Relaxed point defects in MgSbBiO6 (P42nm)

Each is one defect in a periodic cell, named by the atoms that it adds and removes. Nearby atoms may have rearranged, and its site needn't be the most stable one. Unless it was free, the lattice is the bulk crystal's, which may come from another functional.

One O vacancy (Bi8Mg8O47Sb8, charge +2), loosely relaxed in r2SCAN:
71
Lattice="-9.514 0 0 0 -9.514 0 -4.757 -4.757 9.5108" pbc="T T T"
Bi -6.976 -6.977 1.39
Bi -2.451 -2.452 1.522
O -5.76 -8.665 1.627
Bi -2.382 -7.119 1.554
O -8.661 -5.76 1.626
O -3.945 -5.698 1.601
O -5.699 -3.949 1.601
O -0.884 -3.879 1.587
Bi -7.118 -2.383 1.553
O -3.876 -0.885 1.588
O -8.537 -10.28 1.677
O -10.282 -8.543 1.674
Sb -9.694 -9.695 3.141
Sb -4.758 -9.534 3.138
O -3.336 -8.134 3.14
Sb -9.532 -4.76 3.137
Sb -4.77 -4.772 3.147
O -8.131 -3.339 3.14
O -11.023 -11.033 3.161
O -6.116 -10.992 3.156
O -6.216 -6.224 3.166
O -10.986 -6.122 3.156
O -3.373 -3.377 3.153
O -3.835 -10.424 4.647
O -8.521 -10.345 4.574
O -5.75 -8.604 4.599
O -10.346 -8.526 4.575
O -8.599 -5.754 4.596
O -3.884 -5.723 4.643
O -5.718 -3.885 4.643
O -10.421 -3.841 4.647
Mg -2.392 -7.131 4.709
Mg -7.127 -2.395 4.709
Mg -2.419 -2.423 4.71
Mg -7.013 -7.018 4.832
O -10.971 -10.974 6.274
O -6.245 -11.015 6.344
Bi -9.472 -9.475 6.312
Bi -4.78 -9.506 6.308
O -7.987 -7.989 6.346
O -3.281 -8.019 6.342
O -11.013 -6.247 6.344
Bi -9.5 -4.786 6.307
Bi -4.736 -4.74 6.333
O -8.017 -3.282 6.342
O -3.259 -3.263 6.318
O -6.209 -6.212 6.42
Sb -11.862 -11.867 7.797
O -10.474 -13.288 7.888
O -5.698 -13.29 7.939
Sb -7.132 -11.905 7.881
O -13.284 -10.478 7.89
O -8.521 -10.472 7.892
O -10.47 -8.525 7.89
O -5.72 -8.537 7.925
Sb -11.901 -7.136 7.881
Sb -7.113 -7.117 7.908
O -13.286 -5.7 7.94
O -8.533 -5.722 7.926
O -10.894 -10.897 9.26
O -12.75 -12.755 9.377
O -8.062 -12.819 9.405
O -6.219 -10.969 9.394
Mg -9.485 -9.486 9.443
O -12.82 -8.06 9.405
O -8.079 -8.077 9.358
O -10.966 -6.221 9.394
Mg -14.23 -14.232 9.497
Mg -4.757 -9.53 9.459
O -6.212 -6.214 9.455
Mg -9.528 -4.759 9.459

One O vacancy (Bi8Mg8O47Sb8, charge +1, atomic moments summing to 0.9 μB), loosely relaxed in r2SCAN:
71
Lattice="-9.514 0 0 0 -9.514 0 -4.757 -4.757 9.5108" pbc="T T T"
Bi -7.178 -7.179 1.497
Bi -2.489 -2.489 1.523
O -5.618 -8.668 1.603
Bi -2.378 -7.106 1.555
O -8.665 -5.615 1.601
O -3.879 -5.645 1.598
O -5.645 -3.883 1.598
O -0.913 -3.853 1.583
Bi -7.105 -2.378 1.555
O -3.853 -0.915 1.583
O -8.526 -10.266 1.67
O -10.265 -8.529 1.669
O -11.028 -11.031 3.15
Sb -9.697 -9.699 3.136
Sb -4.736 -9.531 3.124
O -3.291 -8.147 3.147
Sb -4.79 -4.792 3.143
Sb -9.53 -4.738 3.122
O -8.142 -3.295 3.147
O -6.121 -10.968 3.161
O -6.183 -6.187 3.166
O -10.964 -6.125 3.159
O -3.383 -3.387 3.181
O -3.827 -10.426 4.641
O -8.524 -10.345 4.575
O -5.726 -8.594 4.595
O -10.345 -8.529 4.576
O -8.592 -5.733 4.592
O -10.423 -3.832 4.641
Mg -2.38 -7.119 4.707
O -3.857 -5.705 4.653
O -5.702 -3.86 4.653
Mg -7.116 -2.382 4.707
Mg -2.414 -2.418 4.719
Mg -6.982 -6.987 4.811
O -10.971 -10.974 6.301
O -6.254 -10.997 6.349
Bi -9.473 -9.477 6.314
Bi -4.767 -9.502 6.301
O -7.986 -7.988 6.331
O -3.263 -8.023 6.332
O -10.993 -6.258 6.348
Bi -9.496 -4.774 6.3
Bi -4.723 -4.727 6.326
O -8.019 -3.266 6.332
O -3.246 -3.248 6.333
O -6.206 -6.207 6.42
Sb -11.858 -11.865 7.85
O -10.449 -13.284 7.883
O -5.736 -13.314 7.92
Sb -7.134 -11.903 7.88
O -13.278 -10.453 7.888
O -8.553 -10.497 7.904
O -10.495 -8.557 7.903
O -5.719 -8.533 7.915
Sb -11.898 -7.138 7.88
Sb -7.116 -7.119 7.904
O -13.309 -5.738 7.92
O -8.53 -5.722 7.916
O -12.827 -12.841 9.262
O -8.101 -8.101 9.33
O -8.037 -12.827 9.406
O -10.982 -10.989 9.399
O -6.207 -10.969 9.384
O -12.826 -8.036 9.406
O -10.966 -6.21 9.384
Mg -9.552 -9.553 9.465
Mg -4.754 -9.51 9.457
O -6.231 -6.232 9.459
Mg -9.51 -4.756 9.457
Mg -4.749 -4.753 9.472

One Mg vacancy (Bi8Mg7O48Sb8, charge -2), relaxed in r2SCAN:
71
Lattice="-9.514 0 0 0 -9.514 0 -4.757 -4.757 9.5108" pbc="T T T"
Bi -7.159 -7.157 1.526
Bi -2.362 -7.15 1.549
Bi -7.151 -2.359 1.549
Bi -2.357 -2.355 1.528
O -5.651 -8.638 1.597
O -0.919 -8.603 1.625
O -8.636 -5.646 1.596
O -3.862 -5.649 1.615
O -5.65 -3.861 1.615
O -0.876 -3.863 1.596
O -8.588 -0.9 1.626
O -3.863 -0.874 1.596
Sb -9.513 -9.512 3.079
Sb -4.757 -9.513 3.128
O -6.173 -6.174 3.135
Sb -9.514 -4.755 3.127
O -3.339 -3.339 3.137
O -10.924 -10.935 3.161
O -6.133 -10.944 3.167
O -8.1 -8.09 3.163
O -3.375 -8.086 3.167
O -10.938 -6.139 3.166
Sb -4.757 -4.756 3.157
O -8.088 -3.372 3.165
O -8.589 -10.435 4.615
O -3.829 -10.44 4.633
O -10.437 -8.592 4.617
O -5.683 -8.587 4.633
O -8.583 -5.679 4.632
O -10.441 -3.831 4.633
Mg -7.127 -7.126 4.707
Mg -2.383 -7.129 4.704
O -3.838 -5.674 4.663
O -5.674 -3.841 4.665
Mg -7.128 -2.384 4.704
Mg -2.384 -2.385 4.708
O -11.005 -11.006 6.35
O -6.282 -10.958 6.329
Bi -9.512 -9.514 6.283
Bi -4.756 -9.514 6.304
O -3.233 -8.066 6.329
O -8.021 -8.02 6.348
O -10.96 -6.281 6.329
Bi -9.512 -4.756 6.304
O -8.067 -3.23 6.329
O -6.255 -6.256 6.353
Bi -4.755 -4.758 6.405
O -3.256 -3.258 6.353
O -10.477 -13.309 7.905
O -5.77 -13.252 7.875
Sb -11.892 -11.892 7.897
Sb -7.142 -11.884 7.877
O -13.31 -10.477 7.905
O -8.552 -10.473 7.897
O -10.473 -8.553 7.895
O -5.717 -8.549 7.905
Sb -11.883 -7.144 7.876
Sb -7.135 -7.136 7.895
O -13.253 -5.772 7.878
O -8.548 -5.716 7.905
O -12.799 -12.795 9.38
O -8.101 -12.777 9.384
O -10.945 -10.944 9.385
O -6.249 -10.925 9.385
O -12.779 -8.099 9.385
O -8.082 -8.081 9.385
O -10.924 -6.249 9.384
O -6.233 -6.23 9.381
Mg -9.514 -9.513 9.478
Mg -4.757 -9.513 9.468
Mg -9.514 -4.756 9.468

One Mg vacancy (Bi8Mg7O48Sb8, charge -1, atomic moments summing to 0.9 μB), loosely relaxed in r2SCAN:
71
Lattice="-9.514 0 0 0 -9.514 0 -4.757 -4.757 9.5108" pbc="T T T"
Bi -7.155 -7.154 1.53
Bi -2.36 -2.358 1.532
O -5.653 -8.638 1.595
O -0.915 -8.603 1.618
Bi -2.363 -7.149 1.552
O -8.635 -5.648 1.594
O -3.862 -5.649 1.614
O -5.65 -3.862 1.614
O -0.876 -3.861 1.594
Bi -7.149 -2.362 1.551
O -8.593 -0.901 1.618
O -3.862 -0.874 1.595
Sb -9.515 -9.511 3.079
Sb -4.757 -9.513 3.128
O -6.172 -6.173 3.136
Sb -9.514 -4.755 3.127
O -3.34 -3.34 3.138
O -10.925 -10.931 3.159
O -6.136 -10.942 3.165
O -8.101 -8.093 3.159
O -3.375 -8.086 3.166
O -10.938 -6.139 3.166
Sb -4.757 -4.755 3.158
O -8.088 -3.371 3.164
O -8.588 -10.435 4.613
O -3.829 -10.441 4.632
O -10.438 -8.59 4.616
O -5.684 -8.588 4.633
O -8.582 -5.68 4.632
O -10.44 -3.829 4.633
Mg -7.126 -7.126 4.707
Mg -2.384 -7.128 4.706
O -3.838 -5.674 4.664
O -5.675 -3.839 4.666
Mg -7.129 -2.383 4.705
Mg -2.384 -2.385 4.707
O -11.004 -11.005 6.347
O -6.278 -10.964 6.335
Bi -9.511 -9.515 6.279
Bi -4.755 -9.514 6.302
O -3.236 -8.06 6.334
O -8.022 -8.021 6.346
O -10.965 -6.277 6.334
Bi -9.512 -4.757 6.301
O -8.062 -3.234 6.335
O -6.253 -6.253 6.356
Bi -4.755 -4.758 6.399
O -3.259 -3.259 6.356
O -10.477 -13.307 7.906
O -5.768 -13.256 7.886
Sb -11.888 -11.889 7.89
Sb -7.146 -11.881 7.879
O -13.307 -10.478 7.907
O -8.553 -10.472 7.899
O -10.472 -8.555 7.896
O -5.719 -8.549 7.906
Sb -11.879 -7.148 7.878
Sb -7.138 -7.139 7.89
O -13.255 -5.77 7.89
O -8.548 -5.718 7.907
O -12.802 -12.799 9.375
O -8.099 -12.779 9.384
O -10.947 -10.947 9.385
O -6.246 -10.928 9.384
O -12.78 -8.098 9.384
O -8.08 -8.078 9.385
O -10.926 -6.248 9.383
O -6.228 -6.227 9.377
Mg -9.514 -9.512 9.479
Mg -4.757 -9.513 9.468
Mg -9.513 -4.755 9.468

One Bi vacancy (Bi7Mg8O48Sb8, charge -5), loosely relaxed in r2SCAN:
71
Lattice="-9.514 0 0 0 -9.514 0 -4.757 -4.757 9.5108" pbc="T T T"
Bi -7.147 -7.147 1.537
Bi -2.371 -2.371 1.535
O -0.863 -8.653 1.608
O -5.653 -8.642 1.597
Bi -2.345 -7.173 1.563
O -8.645 -5.658 1.597
O -3.859 -5.659 1.567
O -5.655 -3.863 1.564
O -0.876 -3.864 1.598
Bi -7.17 -2.347 1.561
O -8.651 -0.864 1.61
O -3.859 -0.872 1.598
O -10.953 -10.96 3.129
O -6.087 -10.976 3.143
Sb -4.758 -9.515 3.133
O -8.071 -8.078 3.13
O -3.423 -8.06 3.145
O -6.17 -6.173 3.145
O -10.972 -6.093 3.145
Sb -9.516 -4.76 3.133
Sb -4.757 -4.759 3.095
O -8.056 -3.429 3.143
O -3.344 -3.346 3.144
Sb -9.516 -9.515 3.306
O -8.503 -10.528 4.482
O -10.527 -8.503 4.482
O -3.826 -10.428 4.629
O -5.689 -8.604 4.63
O -8.603 -5.691 4.629
O -3.829 -5.687 4.589
O -10.428 -3.829 4.629
O -5.685 -3.832 4.589
Mg -7.162 -11.87 4.72
Mg -11.841 -11.844 4.742
Mg -11.868 -7.164 4.723
Mg -7.188 -7.19 4.743
O -6.144 -11.088 6.344
O -11.033 -11.034 6.345
Bi -4.758 -9.517 6.326
O -7.999 -7.995 6.346
O -3.375 -7.943 6.344
O -6.225 -6.229 6.344
O -11.087 -6.145 6.344
Bi -9.515 -4.761 6.326
Bi -4.757 -4.759 6.31
O -7.944 -3.374 6.343
O -3.289 -3.289 6.344
Sb -11.824 -11.824 7.831
Sb -7.205 -7.205 7.83
O -10.458 -13.309 7.944
O -5.741 -13.291 7.941
Sb -7.166 -11.867 7.902
O -13.311 -10.46 7.945
O -5.722 -8.574 7.943
Sb -11.867 -7.166 7.903
O -13.29 -5.74 7.944
O -8.569 -5.718 7.945
O -8.473 -10.564 7.996
O -10.565 -8.474 7.994
O -12.795 -12.794 9.333
Mg -9.515 -9.514 9.266
O -6.235 -6.237 9.334
O -8.001 -12.911 9.445
O -10.964 -10.96 9.424
O -6.123 -11.029 9.445
O -8.071 -8.066 9.422
O -12.915 -7.999 9.445
O -11.029 -6.12 9.445
Mg -4.76 -9.516 9.484
Mg -9.515 -4.758 9.484
Mg -4.757 -4.759 9.475

One Bi vacancy (Bi7Mg8O48Sb8, charge -4, atomic moments summing to 0.8 μB), loosely relaxed in r2SCAN:
71
Lattice="-9.514 0 0 0 -9.514 0 -4.757 -4.757 9.5108" pbc="T T T"
Bi -7.142 -7.141 1.538
Bi -2.376 -2.375 1.54
O -5.657 -8.642 1.601
O -0.868 -8.648 1.606
Bi -2.356 -7.163 1.557
O -8.646 -5.661 1.601
O -3.862 -5.655 1.569
O -5.652 -3.865 1.566
O -0.876 -3.861 1.601
Bi -7.16 -2.358 1.558
O -8.644 -0.871 1.603
O -3.858 -0.872 1.601
O -6.106 -10.965 3.148
O -10.945 -10.949 3.141
Sb -4.758 -9.515 3.135
O -8.082 -8.086 3.14
O -3.408 -8.068 3.149
O -6.173 -6.175 3.147
Sb -9.517 -4.759 3.135
Sb -4.757 -4.759 3.099
O -8.065 -3.413 3.148
O -3.341 -3.344 3.148
O -10.962 -6.112 3.15
Sb -9.513 -9.518 3.254
O -8.518 -10.509 4.502
O -10.506 -8.522 4.503
O -3.823 -10.424 4.632
O -5.692 -8.605 4.632
O -8.606 -5.695 4.631
O -3.831 -5.685 4.595
O -10.427 -3.825 4.633
O -5.684 -3.833 4.593
Mg -11.843 -11.843 4.748
Mg -7.187 -7.188 4.747
Mg -2.362 -7.157 4.724
Mg -7.155 -2.365 4.723
O -6.153 -11.082 6.341
Bi -4.76 -9.517 6.327
O -3.365 -7.951 6.342
O -11.08 -6.154 6.342
O -6.23 -6.231 6.346
Bi -9.515 -4.76 6.327
Bi -4.758 -4.759 6.307
O -7.95 -3.366 6.341
O -3.286 -3.286 6.347
O -11.015 -11.014 6.356
O -8.017 -8.015 6.355
Sb -11.831 -11.83 7.838
Sb -7.2 -7.2 7.836
O -10.462 -13.306 7.938
O -5.738 -13.294 7.936
Sb -7.161 -11.871 7.897
O -13.309 -10.462 7.939
O -5.725 -8.57 7.939
Sb -11.873 -7.16 7.897
O -13.293 -5.737 7.938
O -8.568 -5.721 7.94
O -8.478 -10.556 7.973
O -10.555 -8.48 7.964
O -12.795 -12.795 9.345
Mg -9.513 -9.516 9.271
O -6.236 -6.237 9.345
O -8.009 -12.9 9.437
O -10.962 -10.958 9.42
O -6.133 -11.023 9.437
O -8.072 -8.067 9.42
O -12.899 -8.011 9.436
O -11.02 -6.134 9.436
Mg -4.76 -9.517 9.483
Mg -9.516 -4.758 9.482
Mg -4.758 -4.759 9.471

One Sb vacancy (Bi8Mg8O48Sb7, charge -5), loosely relaxed in r2SCAN:
71
Lattice="-9.514 0 0 0 -9.514 0 -4.757 -4.757 9.5108" pbc="T T T"
Mg -9.513 -9.514 0.022
O -0.936 -8.586 1.479
O -8.562 -0.914 1.483
O -5.642 -8.655 1.569
Bi -7.226 -7.23 1.612
Bi -2.319 -7.193 1.556
O -8.656 -5.65 1.571
O -3.842 -5.669 1.572
O -0.859 -3.871 1.569
O -5.669 -3.842 1.571
Bi -7.191 -2.318 1.556
Bi -2.287 -2.289 1.612
O -3.862 -0.855 1.571
Sb -4.755 -9.513 3.112
O -6.134 -6.136 3.144
Sb -9.512 -4.757 3.112
Sb -4.757 -4.757 3.104
O -3.379 -3.379 3.145
O -10.969 -10.992 3.199
O -6.075 -10.982 3.172
O -8.044 -8.051 3.201
O -3.43 -8.047 3.173
O -10.978 -6.082 3.172
O -8.047 -3.431 3.17
O -3.825 -10.432 4.64
O -5.683 -8.595 4.641
O -8.59 -5.683 4.64
O -10.431 -3.83 4.641
Mg -7.132 -7.134 4.705
Mg -2.39 -7.122 4.718
O -3.838 -5.675 4.654
O -5.675 -3.841 4.654
Mg -7.119 -2.394 4.714
Mg -2.378 -2.381 4.705
O -8.467 -10.551 4.769
O -10.544 -8.467 4.765
Bi -9.511 -9.515 6.069
Bi -4.755 -9.516 6.303
Bi -9.511 -4.757 6.303
Bi -4.754 -4.757 6.335
O -6.172 -11.059 6.366
O -11.036 -11.035 6.365
O -7.991 -7.989 6.367
O -3.337 -7.969 6.368
O -11.059 -6.173 6.37
O -6.237 -6.244 6.364
O -7.971 -3.336 6.366
O -3.269 -3.271 6.365
O -10.472 -13.298 7.913
O -5.742 -13.288 7.924
Sb -11.872 -11.874 7.9
Sb -7.175 -11.852 7.89
O -13.298 -10.475 7.915
O -8.567 -10.457 7.86
O -10.459 -8.57 7.86
O -5.727 -8.555 7.913
Sb -11.851 -7.176 7.892
Sb -7.148 -7.153 7.899
O -13.286 -5.74 7.928
O -8.545 -5.724 7.915
O -12.826 -12.823 9.334
O -8.128 -12.772 9.347
O -6.251 -10.9 9.347
O -12.777 -8.125 9.349
O -10.893 -6.254 9.346
O -6.198 -6.206 9.337
Mg -9.513 -9.513 9.426
O -10.993 -10.996 9.453
Mg -4.756 -9.515 9.463
O -8.031 -8.032 9.45
Mg -9.511 -4.756 9.462

One Sb vacancy (Bi8Mg8O48Sb7, charge -4, atomic moments summing to 0.8 μB), loosely relaxed in r2SCAN:
71
Lattice="-9.514 0 0 0 -9.514 0 -4.757 -4.757 9.5108" pbc="T T T"
Mg -9.512 -9.515 0.025
O -0.928 -8.587 1.499
O -8.574 -0.916 1.505
O -5.653 -8.659 1.578
Bi -7.223 -7.225 1.609
Bi -2.319 -7.194 1.554
O -8.659 -5.659 1.579
O -3.841 -5.671 1.577
O -0.855 -3.86 1.577
O -5.67 -3.843 1.576
Bi -7.191 -2.318 1.553
Bi -2.289 -2.291 1.61
O -3.853 -0.852 1.578
Sb -4.754 -9.514 3.118
O -6.14 -6.143 3.141
Sb -9.513 -4.756 3.117
Sb -4.755 -4.757 3.103
O -3.371 -3.372 3.143
O -10.953 -10.965 3.211
O -6.083 -10.976 3.175
O -8.066 -8.07 3.213
O -3.425 -8.052 3.176
O -10.973 -6.088 3.175
O -8.052 -3.425 3.174
O -3.822 -10.431 4.643
O -5.688 -8.598 4.643
O -8.592 -5.687 4.642
O -10.429 -3.825 4.644
O -8.497 -10.522 4.717
O -10.52 -8.5 4.715
Mg -7.123 -7.125 4.71
Mg -2.395 -7.116 4.709
O -3.839 -5.673 4.652
O -5.673 -3.842 4.651
Mg -7.114 -2.398 4.707
Mg -2.386 -2.389 4.709
Bi -9.512 -9.514 6.127
Bi -4.754 -9.516 6.304
Bi -9.51 -4.758 6.304
Bi -4.755 -4.756 6.332
O -11.026 -11.026 6.357
O -6.195 -11.043 6.356
O -8.001 -7.998 6.358
O -3.312 -7.987 6.357
O -11.039 -6.199 6.357
O -6.24 -6.246 6.367
O -7.986 -3.313 6.356
O -3.267 -3.269 6.368
O -10.473 -13.298 7.907
O -5.739 -13.29 7.921
Sb -11.874 -11.877 7.9
Sb -7.166 -11.86 7.891
O -13.298 -10.477 7.91
O -8.566 -10.458 7.858
O -10.459 -8.569 7.858
O -5.728 -8.555 7.907
Sb -11.858 -7.167 7.89
Sb -7.146 -7.151 7.9
O -13.287 -5.738 7.922
O -8.545 -5.725 7.909
O -12.824 -12.824 9.343
O -8.128 -12.772 9.346
O -6.252 -10.9 9.346
O -12.775 -8.125 9.346
O -10.896 -6.254 9.344
O -6.199 -6.206 9.345
O -10.992 -10.994 9.448
Mg -9.512 -9.514 9.437
O -8.032 -8.032 9.447
Mg -4.756 -9.515 9.463
Mg -9.511 -4.756 9.463

One interstitial O atom (Bi8Mg8O49Sb8, charge -2), loosely relaxed in r2SCAN:
73
Lattice="-9.514 0 0 0 -9.514 0 -4.757 -4.757 9.5108" pbc="T T T"
O -8.611 -0.886 1.548
O -5.667 -8.586 1.568
Bi -2.204 -7.28 1.561
Bi -7.321 -7.192 1.588
O -3.783 -5.717 1.576
O -8.49 -5.418 1.587
O -5.619 -3.872 1.576
O -0.903 -3.819 1.567
Bi -7.111 -2.384 1.559
Bi -2.299 -2.179 1.584
O -4.049 -0.985 1.589
O -1.616 -9.432 1.659
O -9.547 -7.814 1.737
Sb -9.533 -9.462 3.035
Sb -4.799 -9.46 3.106
O -6.137 -6.184 3.119
Sb -4.686 -4.805 3.077
Sb -9.541 -4.691 3.103
O -3.306 -3.358 3.118
O -6.201 -10.889 3.177
O -3.405 -8.035 3.17
O -10.994 -6.059 3.173
O -8.119 -3.281 3.181
O -10.697 -11.158 3.304
O -7.81 -8.341 3.311
O -3.804 -10.452 4.567
O -8.601 -10.416 4.638
O -10.445 -8.549 4.565
O -8.561 -5.694 4.565
O -5.655 -3.836 4.589
O -5.614 -8.577 4.695
Mg -7.054 -7.112 4.714
Mg -2.387 -7.107 4.701
O -3.822 -5.68 4.66
O -10.416 -3.864 4.692
Mg -7.131 -2.359 4.708
Mg -2.382 -2.439 4.712
O -11.027 -10.971 6.336
O -6.203 -11.038 6.337
Bi -4.679 -9.574 6.291
Bi -9.523 -9.49 6.255
O -3.211 -8.055 6.345
O -8.037 -7.988 6.331
O -10.959 -6.272 6.342
Bi -9.434 -4.811 6.292
Bi -4.768 -4.729 6.293
O -7.967 -3.292 6.337
O -6.263 -6.221 6.359
O -3.27 -3.239 6.357
O -10.402 -13.29 7.849
O -5.718 -8.608 7.847
O -5.717 -13.291 7.929
Sb -11.827 -11.897 7.892
Sb -7.132 -11.875 7.883
O -13.268 -10.492 7.936
O -8.539 -10.467 7.865
O -10.452 -8.548 7.908
Sb -7.119 -7.19 7.887
Sb -11.873 -7.13 7.874
O -13.286 -5.725 7.861
O -8.522 -5.745 7.936
O -12.708 -12.928 9.291
O -6.08 -6.315 9.282
O -8.054 -12.798 9.366
O -10.986 -10.991 9.431
O -6.201 -10.954 9.366
O -12.808 -8.035 9.368
O -8.021 -8.026 9.432
O -10.968 -6.197 9.372
Mg -4.773 -14.255 9.483
Mg -9.534 -14.23 9.463
Mg -9.458 -9.556 9.483
Mg -4.771 -9.467 9.462

One interstitial O atom (Bi8Mg8O49Sb8, charge -1, atomic moments summing to 0.9 μB), loosely relaxed in r2SCAN:
73
Lattice="-9.514 0 0 0 -9.514 0 -4.757 -4.757 9.5108" pbc="T T T"
O -1.569 -9.291 1.609
O -5.617 -8.619 1.569
Bi -7.184 -7.187 1.569
Bi -2.295 -7.188 1.559
O -3.824 -5.673 1.579
O -8.532 -5.55 1.602
O -5.627 -3.864 1.585
O -0.87 -3.869 1.569
Bi -7.119 -2.371 1.554
Bi -2.321 -2.328 1.562
O -8.619 -0.863 1.558
O -3.916 -0.94 1.596
O -9.669 -7.836 1.741
Sb -9.532 -9.466 3.059
Sb -4.756 -9.486 3.119
O -6.129 -6.182 3.133
Sb -4.715 -4.782 3.102
Sb -9.519 -4.73 3.122
O -3.313 -3.366 3.136
O -10.767 -11.102 3.231
O -6.167 -10.905 3.158
O -3.4 -8.028 3.177
O -11.008 -6.053 3.183
O -8.105 -3.313 3.16
O -7.857 -8.274 3.254
O -3.79 -10.451 4.591
O -8.604 -10.415 4.615
O -10.448 -8.554 4.573
O -8.561 -5.705 4.59
O -5.666 -3.829 4.606
O -5.628 -8.599 4.675
Mg -7.058 -7.123 4.714
Mg -2.388 -7.103 4.712
O -3.831 -5.672 4.659
O -10.398 -3.846 4.675
Mg -7.131 -2.358 4.702
Mg -2.366 -2.426 4.712
O -11.01 -10.983 6.334
O -6.209 -11.029 6.337
Bi -4.693 -9.561 6.298
Bi -9.518 -9.493 6.26
O -8.026 -8.003 6.328
O -3.228 -8.041 6.349
O -10.967 -6.261 6.348
Bi -9.447 -4.798 6.299
Bi -4.764 -4.732 6.303
O -7.979 -3.283 6.336
O -6.243 -6.237 6.358
O -3.259 -3.252 6.354
O -10.416 -13.301 7.869
O -5.722 -13.293 7.93
Sb -11.833 -11.902 7.881
Sb -7.135 -11.872 7.878
O -13.264 -10.497 7.928
O -8.542 -10.464 7.865
O -5.71 -8.6 7.867
O -10.462 -8.546 7.901
Sb -7.113 -7.185 7.877
Sb -11.877 -7.128 7.879
O -13.289 -5.721 7.885
O -8.51 -5.744 7.928
O -12.72 -12.894 9.328
O -6.113 -6.318 9.326
O -8.077 -12.771 9.366
O -10.959 -10.986 9.411
O -6.214 -10.944 9.367
O -8.034 -8.06 9.405
O -12.804 -8.045 9.38
O -10.957 -6.202 9.38
Mg -9.484 -9.536 9.468
Mg -4.744 -9.507 9.46
Mg -9.496 -4.743 9.459
Mg -4.769 -4.746 9.47

One interstitial Mg atom (Bi8Mg9O48Sb8, charge +2), loosely relaxed in r2SCAN:
73
Lattice="-9.514 0 0 0 -9.514 0 -4.757 -4.757 9.5108" pbc="T T T"
O -1.107 -8.725 1.466
O -3.757 -0.748 1.469
O -5.772 -8.636 1.621
Bi -7.201 -7.083 1.564
Bi -2.407 -6.966 1.6
O -8.629 -5.556 1.606
O -3.881 -5.515 1.619
O -0.985 -3.956 1.618
O -5.746 -3.91 1.605
Bi -2.461 -2.507 1.601
Bi -7.18 -2.386 1.561
O -8.604 -0.831 1.622
O -10.949 -10.989 3.12
O -6.092 -10.97 3.109
Sb -9.614 -9.508 3.093
Sb -4.765 -9.477 3.093
O -8.288 -8.015 3.11
O -3.427 -7.998 3.122
O -10.885 -6.188 3.21
O -6.195 -6.205 3.173
Sb -9.521 -4.726 3.172
Sb -4.859 -4.745 3.172
O -8.185 -3.263 3.174
O -3.492 -3.286 3.211
O -8.63 -10.364 4.61
O -3.8 -10.368 4.583
O -10.579 -8.618 4.584
O -5.75 -8.621 4.61
Mg -7.184 -11.831 4.704
Mg -7.194 -7.153 4.705
Mg -2.438 -7.088 4.728
O -8.563 -5.621 4.666
O -3.882 -5.623 4.661
O -5.817 -3.851 4.666
O -10.499 -3.849 4.66
Mg -2.426 -2.382 4.728
O -11.037 -11.022 6.335
O -6.207 -11.047 6.332
Bi -9.616 -9.482 6.265
Bi -4.762 -9.507 6.264
O -3.342 -7.963 6.336
O -8.174 -7.938 6.332
Bi -9.525 -4.739 6.329
Bi -4.855 -4.733 6.329
O -8.109 -12.694 6.374
O -3.438 -12.69 6.376
O -10.945 -6.294 6.377
O -6.277 -6.289 6.374
O -10.613 -13.318 7.868
Sb -11.956 -11.844 7.871
Sb -7.197 -11.758 7.86
O -13.307 -10.396 7.908
O -8.558 -10.35 7.877
O -10.585 -8.587 7.908
O -5.821 -8.636 7.874
Sb -7.182 -7.229 7.86
Sb -11.938 -7.142 7.875
O -13.287 -5.671 7.87
O -5.935 -13.381 8.042
O -8.449 -5.605 8.044
O -12.881 -12.738 9.388
O -8.215 -12.637 9.404
O -10.977 -11 9.391
O -6.234 -10.931 9.391
O -8.147 -8.053 9.39
O -12.915 -7.993 9.391
O -6.168 -6.347 9.403
O -11.025 -6.235 9.389
Mg -9.849 -14.185 9.464
Mg -7.191 -14.25 9.486
Mg -9.599 -9.506 9.462
Mg -4.781 -9.481 9.462
Mg -14.043 -4.796 9.466

One interstitial Bi atom (Bi9Mg8O48Sb8, charge +5), loosely relaxed in r2SCAN:
73
Lattice="-9.514 0 0 0 -9.514 0 -4.757 -4.757 9.5108" pbc="T T T"
O -3.759 -10.207 1.449
O -1.081 -8.695 1.463
Bi -7.267 -6.983 1.575
Bi -2.386 -6.939 1.645
O -8.639 -5.471 1.569
O -3.854 -5.49 1.617
O -5.807 -3.964 1.603
O -1.032 -4.006 1.601
Bi -7.232 -2.45 1.624
Bi -2.452 -2.541 1.59
O -8.574 -0.835 1.623
O -5.84 -8.636 1.695
O -10.974 -10.977 3.088
O -6.059 -10.992 3.091
Sb -9.604 -9.504 3.09
O -8.277 -8.002 3.095
O -3.454 -8.003 3.117
Sb -9.554 -4.719 3.148
Sb -4.746 -9.504 3.178
O -6.147 -6.258 3.164
O -10.852 -6.216 3.24
Sb -4.857 -4.744 3.174
O -8.253 -3.243 3.223
O -3.532 -3.236 3.197
O -3.777 -10.373 4.634
O -8.615 -10.347 4.608
O -10.584 -8.631 4.579
O -5.767 -8.648 4.632
O -8.524 -5.635 4.583
Mg -7.179 -11.827 4.708
Mg -7.181 -7.176 4.706
Mg -2.439 -7.098 4.728
O -3.861 -5.603 4.659
O -10.518 -3.876 4.655
O -5.829 -3.869 4.665
Mg -2.421 -2.39 4.734
Bi -9.465 -4.797 6.223
O -6.191 -11.06 6.313
O -11.03 -11.033 6.347
Bi -9.612 -9.477 6.263
Bi -4.779 -9.511 6.289
O -3.384 -7.955 6.304
Bi -4.848 -4.732 6.332
O -3.448 -12.668 6.396
O -8.209 -7.889 6.356
O -10.903 -6.313 6.384
O -6.31 -6.261 6.403
O -8.126 -3.195 6.367
O -10.644 -13.317 7.762
Sb -7.184 -11.755 7.821
Sb -11.968 -7.183 7.825
Sb -12.01 -11.766 7.868
O -8.547 -10.359 7.873
O -5.839 -8.664 7.887
O -10.633 -8.624 7.909
Sb -7.163 -7.256 7.871
O -13.239 -5.662 7.861
O -5.915 -13.359 8.042
O -13.328 -10.348 7.955
O -8.45 -5.539 8.061
O -12.775 -12.788 9.395
O -8.23 -12.678 9.412
O -10.913 -11.074 9.393
O -6.269 -10.971 9.394
O -12.917 -7.95 9.393
O -8.211 -7.99 9.387
O -6.16 -6.372 9.405
O -11.001 -6.291 9.401
Mg -7.032 -14.209 9.508
Bi -9.852 -14.123 9.454
Mg -9.599 -9.509 9.456
Mg -4.824 -9.451 9.458
Mg -13.974 -4.803 9.463
